Relaxed surfaces of TaNi2Te3 (P21/m)

Miller indices refer to the conventional cell with roughly a = 7.4 Å, b = 3.7 Å, c = 9.9 Å, beta = 106.8°. A slab's termination, or an adsorbate's site, needn't be the most stable one. Unless it was free, the lattice is the bulk crystal's, which may come from another functional.

A (10-1) slab (8 Ni, 4 Ta and 12 Te atoms), relaxed in PBEsol:
24
Lattice="3.6596 0 0 0 10.5545 0 0 0 25.68" pbc="T T F"
Te 0.915 4.161 7.449
Te 2.745 7.673 7.458
Te 0.915 0.579 7.68
Ni 0.915 6.414 8.653
Ta 0.915 8.948 9.284
Ni 2.745 0.549 9.398
Ni 0.915 2.498 9.358
Ta 2.745 4.653 9.472
Ni 2.745 7.189 10.126
Te 2.745 2.464 11.076
Te 0.915 5.915 11.308
Te 2.745 9.448 11.312
Te 0.915 1.106 14.368
Te 2.745 4.64 14.372
Te 0.915 8.09 14.604
Ni 0.915 3.366 15.554
Ta 0.915 5.901 16.207
Ni 2.745 8.057 16.322
Ni 0.915 10.006 16.282
Ta 2.745 1.606 16.396
Ni 2.745 4.141 17.027
Te 2.745 9.975 18
Te 0.915 2.881 18.222
Te 2.745 6.394 18.231
